Relaxed structures: RbGaCuAs2

Hydrostatic pressure was applied to RbGaCuAs2. The atoms and the lattice relaxed at each pressure.

RbGaCuAs2 (P-4m2), unstable to distortion according to a learned potential, relaxed in LDA (GPAW):
{"group": "P-4m2", "cell": {"a": 3.871, "c": 8.399}, "sites": [["As", "2g", 0, 0.5, 0.1838], ["Cu", "1a", 0, 0, 0], ["Ga", "1b", 0.5, 0.5, 0], ["Rb", "1d", 0, 0, 0.5]]}

RbGaCuAs2 (P-4m2), at 2 GPa, relaxed in LDA (GPAW):
{"group": "P-4m2", "cell": {"a": 3.811, "c": 8.278}, "sites": [["As", "2g", 0, 0.5, 0.1877], ["Cu", "1a", 0, 0, 0], ["Ga", "1b", 0.5, 0.5, 0], ["Rb", "1d", 0, 0, 0.5]]}

RbGaCuAs2 (P-4m2), at 4 GPa, relaxed in LDA (GPAW):
{"group": "P-4m2", "cell": {"a": 3.761, "c": 8.187}, "sites": [["As", "2g", 0, 0.5, 0.1907], ["Cu", "1a", 0, 0, 0], ["Ga", "1b", 0.5, 0.5, 0], ["Rb", "1d", 0, 0, 0.5]]}

RbGaCuAs2 (P-4m2), at 6 GPa, relaxed in LDA (GPAW):
{"group": "P-4m2", "cell": {"a": 3.717, "c": 8.114}, "sites": [["As", "2g", 0, 0.5, 0.1933], ["Cu", "1a", 0, 0, 0], ["Ga", "1b", 0.5, 0.5, 0], ["Rb", "1d", 0, 0, 0.5]]}

RbGaCuAs2 (P-4m2), at 8 GPa, relaxed in LDA (GPAW):
{"group": "P-4m2", "cell": {"a": 3.677, "c": 8.056}, "sites": [["As", "2g", 0, 0.5, 0.1956], ["Cu", "1a", 0, 0, 0], ["Ga", "1b", 0.5, 0.5, 0], ["Rb", "1d", 0, 0, 0.5]]}
